Relaxed structures: Si0.1875Ge0.8125/Si0.75Ge0.25 on Si0.5Ge0.5(001)

Each layer is strained to the substrate's lattice, and an alloy is one quasirandom cell.

A superlattice of the two layers (Ge50Si46), relaxed in r2SCAN:
96
Lattice="7.8362 0 0 0 7.8362 0 0 0 33.2564" pbc="T T T"
Ge 3.933 0.001 0.717
Ge 0.005 3.938 0.689
Ge 3.913 3.914 0.681
Ge 7.822 7.813 0.726
Ge 1.957 0.028 2.15
Ge 1.955 3.889 2.13
Ge 5.881 3.948 2.118
Si 5.879 7.807 2.119
Ge 5.887 1.932 3.498
Si 1.948 1.965 3.542
Ge 1.951 5.87 3.54
Si 5.884 5.902 3.505
Ge 3.901 1.962 4.907
Ge 3.953 5.876 4.911
Ge 0.015 1.962 4.956
Ge 7.799 5.875 4.955
Ge 3.919 0.002 6.333
Si 7.833 0 6.332
Ge 3.951 3.918 6.353
Si 7.805 3.918 6.352
Ge 5.905 0.004 7.734
Ge 1.931 3.922 7.735
Si 5.905 3.914 7.735
Ge 1.929 7.832 7.732
Ge 5.886 1.987 9.141
Ge 5.886 5.85 9.141
Ge 1.95 1.955 9.174
Ge 1.95 5.881 9.173
Ge 3.933 1.959 10.586
Ge 7.821 1.959 10.601
Ge 3.925 5.877 10.585
Ge 7.829 5.877 10.601
Ge 7.801 -0.001 12.039
Ge 3.919 3.918 12.021
Ge 7.835 3.918 12.027
Ge 3.953 7.835 12.032
Ge 1.959 0.025 13.436
Ge 1.958 3.892 13.456
Ge 5.878 3.946 13.46
Si 5.878 7.811 13.457
Si 1.959 1.949 14.843
Ge 5.877 1.932 14.839
Ge 1.956 5.886 14.849
Si 5.878 5.905 14.839
Ge 3.945 5.888 16.249
Ge 0.032 1.949 16.257
Ge 3.886 1.951 16.25
Ge 7.809 5.89 16.265
Si 3.914 -0.001 17.644
Si 0.023 3.916 17.626
Si 3.894 3.922 17.612
Si 0.003 0.005 17.666
Si 5.864 0.025 18.976
Si 1.965 3.928 18.977
Ge 5.87 3.893 18.965
Si 1.971 7.827 18.989
Si 5.846 1.939 20.339
Si 1.989 1.96 20.307
Si 1.964 5.878 20.34
Ge 5.871 5.899 20.364
Ge 0.004 1.95 21.663
Si 3.912 1.977 21.688
Si 0.031 5.883 21.696
Si 3.886 5.859 21.719
Ge 3.914 0.007 23.08
Ge 0.027 3.935 23.073
Si 3.893 3.911 23.053
Ge 0.005 7.817 23.103
Si 1.988 3.893 24.441
Si 1.964 0.024 24.464
Ge 5.847 3.921 24.459
Si 5.872 7.833 24.481
Si 5.874 1.939 25.829
Si 1.964 1.959 25.801
Ge 1.968 5.877 25.807
Si 5.871 5.898 25.837
Si 0.012 1.957 27.15
Si 3.908 1.952 27.155
Si 3.935 5.884 27.184
Si 7.822 5.879 27.178
Si 0.005 0.008 28.512
Si 3.913 0.005 28.511
Si 0.026 3.911 28.492
Si 3.893 3.914 28.487
Si 5.872 0.023 29.838
Ge 5.874 3.892 29.838
Si 1.964 3.919 29.86
Si 1.965 7.835 29.858
Si 5.849 1.932 31.207
Si 1.987 1.953 31.196
Si 1.961 5.883 31.21
Ge 5.876 5.904 31.233
Ge 7.834 1.947 32.547
Si 3.921 1.949 32.559
Si 0.032 5.886 32.571
Si 3.887 5.885 32.579
